Relaxed structures from a DFT study of CH3CH(CH3)NHCCH adsorbed on Co/Si-terminated CoSi(100)

They can include metastable forms and reference structures, such as a clean host or a free molecule. Learned potentials proposed many of the starting structures, and made any amorphous part.

A slab (C5Co48H9NSi48), relaxed in rev-vdW-DF2 with the first 48 atoms held:
111
Lattice="12.4992 0 0 -3.1248 9.3744 0 0 0 27.5" pbc="T T F"
Co 0 2.219 6
Co 6.25 2.219 6
Co 3.125 5.344 6
Co 9.374 5.344 6
Co 0 8.469 6
Co 6.25 8.469 6
Si 0.983 0 6.055
Si 7.232 0 6.055
Si 4.107 3.125 6.055
Si 10.357 3.125 6.055
Si 0.983 6.25 6.055
Si 7.232 6.25 6.055
Si 4.687 0.58 6.874
Si 10.937 0.58 6.874
Co 2.468 1.562 6.929
Co 8.718 1.562 6.929
Si 1.562 3.704 6.874
Si 7.812 3.704 6.874
Co -0.657 4.687 6.929
Co 5.593 4.687 6.929
Si -1.562 6.829 6.874
Si 4.687 6.829 6.874
Co 2.468 7.812 6.929
Co 8.718 7.812 6.929
Co 4.687 2.468 8.21
Co 10.937 2.468 8.21
Co 1.562 5.593 8.21
Co 7.812 5.593 8.21
Co -1.562 8.718 8.21
Co 4.687 8.718 8.21
Si 0.58 1.562 8.264
Si 6.829 1.562 8.264
Si 3.704 4.687 8.264
Si 9.954 4.687 8.264
Si 0.58 7.812 8.264
Si 6.829 7.812 8.264
Co 5.344 0 9.138
Co 11.594 0 9.138
Si 3.125 0.983 9.084
Si 9.374 0.983 9.084
Co 2.219 3.125 9.138
Co 8.469 3.125 9.138
Si 0 4.107 9.084
Si 6.25 4.107 9.084
Co -0.906 6.25 9.138
Co 5.344 6.25 9.138
Si 3.125 7.232 9.084
Si 9.374 7.232 9.084
Co 0.019 2.237 10.432
Co 6.262 2.217 10.422
Co 3.139 5.339 10.418
Co 9.381 5.34 10.418
Co 0.013 8.464 10.423
Co 6.258 8.466 10.428
Si 0.984 0.004 10.485
Si 4.11 3.126 10.492
Si 10.364 3.131 10.497
Si 0.978 6.245 10.502
Si 7.231 6.25 10.495
Si 4.107 9.373 10.497
Si 4.7 0.568 11.296
Si 10.94 0.573 11.303
Co 2.487 1.529 11.307
Co 8.734 1.539 11.309
Si 1.584 3.689 11.302
Si 7.814 3.696 11.299
Co 5.615 4.662 11.313
Si -1.555 6.828 11.306
Si 4.688 6.817 11.305
Co 2.482 7.78 11.31
Co 8.726 7.797 11.303
Co -0.649 4.687 11.39
Co 4.744 2.487 12.603
Co 10.996 2.475 12.603
Co 1.596 5.58 12.605
Co 7.864 5.625 12.62
Co -1.528 8.73 12.595
Co 4.728 8.735 12.614
Si 3.732 4.675 12.845
Si 9.969 4.673 12.785
Si 6.852 7.803 12.845
Si 0.616 1.544 12.863
Si 6.869 1.547 12.862
Si 0.604 7.78 12.85
Si 3.236 0.93 13.446
Co 2.255 3.053 13.396
Co 8.466 3.084 13.399
Co 5.334 6.197 13.409
Co 2.212 9.317 13.395
Co 8.454 9.332 13.425
Si 9.466 0.961 13.473
Si 6.355 4.072 13.475
Si 3.204 7.186 13.473
Si 9.432 7.228 13.463
Si 0.152 4.001 13.589
Co -0.925 6.215 13.558
C -0.727 4.795 15.058
C -0.519 6.149 15.343
H 10.933 4.276 15.549
H -0.555 8.643 15.495
N -0.316 6.839 16.438
C -0.458 8.302 16.538
H 1.682 8.671 16.563
H -2.617 8.213 16.777
H 3.818 0.63 17.207
C 0.791 8.91 17.162
H 1.249 0.369 17.306
H -0.106 6.336 17.306
C -1.744 8.652 17.283
H 0.944 8.541 18.19
H -1.717 8.287 18.323

A slab (C5Co48H9NSi48), relaxed in rev-vdW-DF2 with the first 48 atoms held:
111
Lattice="12.4992 0 0 -3.1248 9.3744 0 0 0 27.5" pbc="T T F"
Co 0 2.219 6
Co 6.25 2.219 6
Co 3.125 5.344 6
Co 9.374 5.344 6
Co 0 8.469 6
Co 6.25 8.469 6
Si 0.983 0 6.055
Si 7.232 0 6.055
Si 4.107 3.125 6.055
Si 10.357 3.125 6.055
Si 0.983 6.25 6.055
Si 7.232 6.25 6.055
Si 4.687 0.58 6.874
Si 10.937 0.58 6.874
Co 2.468 1.562 6.929
Co 8.718 1.562 6.929
Si 1.562 3.704 6.874
Si 7.812 3.704 6.874
Co -0.657 4.687 6.929
Co 5.593 4.687 6.929
Si -1.562 6.829 6.874
Si 4.687 6.829 6.874
Co 2.468 7.812 6.929
Co 8.718 7.812 6.929
Co 4.687 2.468 8.21
Co 10.937 2.468 8.21
Co 1.562 5.593 8.21
Co 7.812 5.593 8.21
Co -1.562 8.718 8.21
Co 4.687 8.718 8.21
Si 0.58 1.562 8.264
Si 6.829 1.562 8.264
Si 3.704 4.687 8.264
Si 9.954 4.687 8.264
Si 0.58 7.812 8.264
Si 6.829 7.812 8.264
Co 5.344 0 9.138
Co 11.594 0 9.138
Si 3.125 0.983 9.084
Si 9.374 0.983 9.084
Co 2.219 3.125 9.138
Co 8.469 3.125 9.138
Si 0 4.107 9.084
Si 6.25 4.107 9.084
Co -0.906 6.25 9.138
Co 5.344 6.25 9.138
Si 3.125 7.232 9.084
Si 9.374 7.232 9.084
Co 0.013 2.217 10.421
Co 6.259 2.216 10.428
Co 3.138 5.343 10.423
Co 9.392 5.358 10.433
Co 0.017 8.461 10.416
Co 6.256 8.466 10.418
Si 7.231 0 10.496
Si 4.107 3.125 10.497
Si 10.358 3.129 10.485
Si 0.986 6.248 10.495
Si 7.238 6.255 10.499
Si -2.146 9.367 10.496
Si 4.688 0.567 11.305
Si 10.944 0.578 11.303
Co 2.483 1.531 11.303
Co 8.728 1.546 11.306
Si 1.576 3.694 11.301
Si 7.816 3.698 11.305
Co -0.633 4.651 11.314
Co 5.609 4.665 11.31
Si -1.541 6.809 11.301
Si 4.691 6.822 11.3
Co 2.49 7.786 11.315
Co 8.725 7.805 11.379
Co 4.729 2.487 12.614
Co 10.973 2.487 12.595
Co 1.618 5.608 12.608
Co 7.871 5.604 12.611
Co -1.526 8.7 12.591
Co 4.742 8.75 12.621
Si 0.606 1.549 12.816
Si 6.852 1.552 12.842
Si 0.605 7.798 12.847
Si 6.854 7.807 12.802
Si 3.743 4.67 12.863
Si 9.99 4.665 12.855
Co 2.209 3.064 13.409
Co 8.454 3.079 13.425
Co -0.874 6.176 13.398
Co 5.344 6.212 13.399
Co 2.208 9.322 13.409
Si 3.202 0.938 13.468
Si 9.448 0.975 13.466
Si 0.112 4.05 13.476
Si 6.341 4.085 13.471
Si 3.23 7.197 13.474
Co 8.48 9.357 13.525
Si 9.512 7.117 13.583
C 8.734 8.001 15.064
C 9.152 9.327 15.224
H 7.921 7.577 15.67
H 0.558 1.651 15.93
N 0.357 0.668 16.151
H -0.73 8.264 16.27
H 3.035 0.48 16.756
C -0.726 9.014 17.075
C 0.98 0.12 17.376
H -2.768 8.635 17.667
H -0.279 8.563 17.973
H 1.521 2.07 18.163
C 0.937 1.185 18.465
H -0.094 1.503 18.673
H 1.377 0.796 19.393

A slab (C5Co48H9NSi48), relaxed in rev-vdW-DF2 with the first 48 atoms held:
111
Lattice="12.4992 0 0 -3.1248 9.3744 0 0 0 27.5" pbc="T T F"
Co 0 2.219 6
Co 6.25 2.219 6
Co 3.125 5.344 6
Co 9.374 5.344 6
Co 0 8.469 6
Co 6.25 8.469 6
Si 0.983 0 6.055
Si 7.232 0 6.055
Si 4.107 3.125 6.055
Si 10.357 3.125 6.055
Si 0.983 6.25 6.055
Si 7.232 6.25 6.055
Si 4.687 0.58 6.874
Si 10.937 0.58 6.874
Co 2.468 1.562 6.929
Co 8.718 1.562 6.929
Si 1.562 3.704 6.874
Si 7.812 3.704 6.874
Co -0.657 4.687 6.929
Co 5.593 4.687 6.929
Si -1.562 6.829 6.874
Si 4.687 6.829 6.874
Co 2.468 7.812 6.929
Co 8.718 7.812 6.929
Co 4.687 2.468 8.21
Co 10.937 2.468 8.21
Co 1.562 5.593 8.21
Co 7.812 5.593 8.21
Co -1.562 8.718 8.21
Co 4.687 8.718 8.21
Si 0.58 1.562 8.264
Si 6.829 1.562 8.264
Si 3.704 4.687 8.264
Si 9.954 4.687 8.264
Si 0.58 7.812 8.264
Si 6.829 7.812 8.264
Co 5.344 0 9.138
Co 11.594 0 9.138
Si 3.125 0.983 9.084
Si 9.374 0.983 9.084
Co 2.219 3.125 9.138
Co 8.469 3.125 9.138
Si 0 4.107 9.084
Si 6.25 4.107 9.084
Co -0.906 6.25 9.138
Co 5.344 6.25 9.138
Si 3.125 7.232 9.084
Si 9.374 7.232 9.084
Co 0.013 2.212 10.425
Co 6.265 2.228 10.424
Co 3.144 5.335 10.43
Co 9.376 5.341 10.435
Co 0.01 8.463 10.421
Co 6.261 8.472 10.431
Si 0.979 -0.001 10.491
Si 7.237 0.009 10.484
Si 4.106 3.125 10.486
Si 10.36 3.123 10.49
Si 0.989 6.247 10.484
Si 7.229 6.243 10.511
Si 4.693 0.549 11.296
Si 10.942 0.572 11.309
Co 2.478 1.538 11.311
Co 8.725 1.565 11.325
Si 1.569 3.692 11.307
Si 7.829 3.714 11.299
Co -0.621 4.661 11.292
Si -1.552 6.824 11.298
Si 4.698 6.828 11.315
Co 2.485 7.786 11.298
Co 8.733 7.774 11.323
Co 5.613 4.677 11.359
Co 4.673 2.421 12.594
Co 10.981 2.484 12.61
Co 1.611 5.625 12.607
Co -1.522 8.741 12.605
Co 4.727 8.764 12.606
Co 7.878 5.583 12.721
Si 0.604 1.546 12.843
Si 3.71 4.685 12.813
Si 10.059 4.676 12.797
Si 0.609 7.804 12.837
Si 6.845 7.841 12.779
Si 6.901 1.504 12.882
Co 2.202 3.074 13.42
Co 8.489 3.164 13.44
Si 6.191 3.79 13.394
Co -0.899 6.207 13.404
Co 2.209 9.314 13.42
Co 8.447 9.318 13.425
Si 3.184 0.918 13.483
Si 9.453 0.99 13.508
Si 0.094 4.083 13.488
Co 5.355 6.258 13.477
Si 3.215 7.215 13.45
Si 9.498 7.202 13.494
C 8.087 4.676 14.614
C 6.701 5.005 14.678
H 8.795 5.08 15.362
N 5.986 5.965 15.429
H 6.602 6.697 15.815
H 4.328 4.813 15.925
H 3.767 7.227 16.265
C 5.031 5.468 16.467
H 6.302 3.807 17.077
C 4.284 6.657 17.051
C 5.769 4.656 17.528
H 4.979 7.337 17.57
H 3.538 6.315 17.78
H 6.501 5.283 18.062
H 5.056 4.262 18.267

A slab (C5Co48H9NSi48), relaxed in rev-vdW-DF2 with the first 48 atoms held:
111
Lattice="12.4992 0 0 -3.1248 9.3744 0 0 0 27.5" pbc="T T F"
Co 0 2.219 6
Co 6.25 2.219 6
Co 3.125 5.344 6
Co 9.374 5.344 6
Co 0 8.469 6
Co 6.25 8.469 6
Si 0.983 0 6.055
Si 7.232 0 6.055
Si 4.107 3.125 6.055
Si 10.357 3.125 6.055
Si 0.983 6.25 6.055
Si 7.232 6.25 6.055
Si 4.687 0.58 6.874
Si 10.937 0.58 6.874
Co 2.468 1.562 6.929
Co 8.718 1.562 6.929
Si 1.562 3.704 6.874
Si 7.812 3.704 6.874
Co -0.657 4.687 6.929
Co 5.593 4.687 6.929
Si -1.562 6.829 6.874
Si 4.687 6.829 6.874
Co 2.468 7.812 6.929
Co 8.718 7.812 6.929
Co 4.687 2.468 8.21
Co 10.937 2.468 8.21
Co 1.562 5.593 8.21
Co 7.812 5.593 8.21
Co -1.562 8.718 8.21
Co 4.687 8.718 8.21
Si 0.58 1.562 8.264
Si 6.829 1.562 8.264
Si 3.704 4.687 8.264
Si 9.954 4.687 8.264
Si 0.58 7.812 8.264
Si 6.829 7.812 8.264
Co 5.344 0 9.138
Co 11.594 0 9.138
Si 3.125 0.983 9.084
Si 9.374 0.983 9.084
Co 2.219 3.125 9.138
Co 8.469 3.125 9.138
Si 0 4.107 9.084
Si 6.25 4.107 9.084
Co -0.906 6.25 9.138
Co 5.344 6.25 9.138
Si 3.125 7.232 9.084
Si 9.374 7.232 9.084
Co 0.019 2.237 10.432
Co 6.263 2.218 10.422
Co 3.139 5.339 10.418
Co 9.382 5.34 10.418
Co 0.014 8.464 10.423
Co 6.259 8.465 10.428
Si 0.984 0.003 10.485
Si 4.111 3.126 10.492
Si 10.364 3.131 10.497
Si 0.978 6.245 10.502
Si 7.231 6.25 10.495
Si 4.107 9.373 10.497
Si 4.7 0.568 11.295
Si 10.94 0.572 11.303
Co 2.488 1.529 11.306
Co 8.734 1.539 11.309
Si 1.585 3.689 11.301
Si 7.815 3.696 11.299
Co 5.615 4.662 11.313
Si -1.554 6.828 11.307
Si 4.689 6.817 11.305
Co 2.482 7.779 11.309
Co 8.727 7.797 11.304
Co -0.649 4.687 11.39
Co 4.745 2.486 12.603
Co 10.996 2.474 12.602
Co 1.597 5.579 12.605
Co 7.866 5.625 12.62
Co -1.528 8.73 12.595
Co 4.729 8.735 12.614
Si 3.733 4.674 12.845
Si 9.971 4.675 12.788
Si 0.604 7.78 12.847
Si 6.853 7.803 12.845
Si 0.616 1.543 12.861
Si 6.87 1.547 12.863
Si 3.236 0.929 13.445
Co 2.255 3.053 13.395
Co 8.468 3.085 13.399
Co 5.335 6.196 13.409
Co 2.213 9.316 13.394
Co 8.454 9.332 13.425
Si 9.466 0.961 13.472
Si 6.356 4.072 13.475
Si 3.205 7.185 13.471
Si 9.435 7.228 13.466
Si 0.151 3.996 13.585
Co -0.921 6.216 13.561
C -0.723 4.791 15.055
C -0.487 6.14 15.34
H -0.464 8.631 15.506
H 10.938 4.279 15.553
N -0.239 6.819 16.433
H 1.829 8.573 16.442
C -0.321 8.285 16.541
H -2.464 8.276 16.905
H 4.056 0.566 17.145
C 0.984 8.844 17.093
H -0.016 6.306 17.291
H 1.489 0.402 17.39
C -1.547 8.681 17.359
H 1.183 8.464 18.109
H -1.474 8.314 18.395

A slab (C5Co48H9NSi48), relaxed in rev-vdW-DF2 with the first 48 atoms held:
111
Lattice="12.4992 0 0 -3.1248 9.3744 0 0 0 27.5" pbc="T T F"
Co 0 2.219 6
Co 6.25 2.219 6
Co 3.125 5.344 6
Co 9.374 5.344 6
Co 0 8.469 6
Co 6.25 8.469 6
Si 0.983 0 6.055
Si 7.232 0 6.055
Si 4.107 3.125 6.055
Si 10.357 3.125 6.055
Si 0.983 6.25 6.055
Si 7.232 6.25 6.055
Si 4.687 0.58 6.874
Si 10.937 0.58 6.874
Co 2.468 1.562 6.929
Co 8.718 1.562 6.929
Si 1.562 3.704 6.874
Si 7.812 3.704 6.874
Co -0.657 4.687 6.929
Co 5.593 4.687 6.929
Si -1.562 6.829 6.874
Si 4.687 6.829 6.874
Co 2.468 7.812 6.929
Co 8.718 7.812 6.929
Co 4.687 2.468 8.21
Co 10.937 2.468 8.21
Co 1.562 5.593 8.21
Co 7.812 5.593 8.21
Co -1.562 8.718 8.21
Co 4.687 8.718 8.21
Si 0.58 1.562 8.264
Si 6.829 1.562 8.264
Si 3.704 4.687 8.264
Si 9.954 4.687 8.264
Si 0.58 7.812 8.264
Si 6.829 7.812 8.264
Co 5.344 0 9.138
Co 11.594 0 9.138
Si 3.125 0.983 9.084
Si 9.374 0.983 9.084
Co 2.219 3.125 9.138
Co 8.469 3.125 9.138
Si 0 4.107 9.084
Si 6.25 4.107 9.084
Co -0.906 6.25 9.138
Co 5.344 6.25 9.138
Si 3.125 7.232 9.084
Si 9.374 7.232 9.084
Co 0.018 2.215 10.422
Co 6.264 2.218 10.42
Co 3.136 5.336 10.426
Co 9.37 5.342 10.443
Co 0.012 8.466 10.423
Co 6.26 8.473 10.43
Si 0.985 0.002 10.493
Si 7.234 0.004 10.49
Si 4.106 3.118 10.49
Si 10.359 3.125 10.489
Si 0.984 6.248 10.49
Si 7.226 6.244 10.513
Si 4.699 0.559 11.302
Si 10.948 0.571 11.303
Co 2.492 1.54 11.314
Co 8.727 1.557 11.327
Si 1.567 3.693 11.307
Si 7.827 3.707 11.305
Co -0.631 4.662 11.297
Co 5.609 4.657 11.327
Si -1.556 6.823 11.303
Si 4.688 6.824 11.3
Co 2.487 7.781 11.309
Co 8.734 7.78 11.318
Co 4.712 2.456 12.618
Co 10.996 2.479 12.595
Co 1.607 5.619 12.609
Co -1.516 8.741 12.607
Co 4.731 8.756 12.61
Co 7.844 5.606 12.703
Si 0.617 1.548 12.842
Si 3.714 4.685 12.821
Si 10.033 4.664 12.814
Si 0.609 7.799 12.843
Si 6.855 7.85 12.801
Si 6.888 1.52 12.872
Co 2.208 3.078 13.419
Co 8.523 3.079 13.442
Si 6.24 3.911 13.398
Co -0.914 6.204 13.413
Co 5.344 6.238 13.383
Co 2.214 9.315 13.41
Co 8.466 9.325 13.415
Si 3.204 0.93 13.478
Si 9.476 0.962 13.502
Si 0.09 4.081 13.483
Si 3.23 7.194 13.47
Si 9.482 7.204 13.495
C 7.042 5.085 14.617
C 8.112 4.171 14.945
H 6.687 5.827 15.358
H 10.291 2.995 15.634
N 8.719 4.225 16.13
C 9.814 3.346 16.564
H 8.542 1.592 16.704
H 8.387 4.908 16.818
H -1.278 4.99 16.779
C 9.266 2.14 17.324
C 10.824 4.154 17.372
H 10.083 1.452 17.59
H -0.834 3.514 17.673
H 8.764 2.454 18.253
H 10.366 4.559 18.29
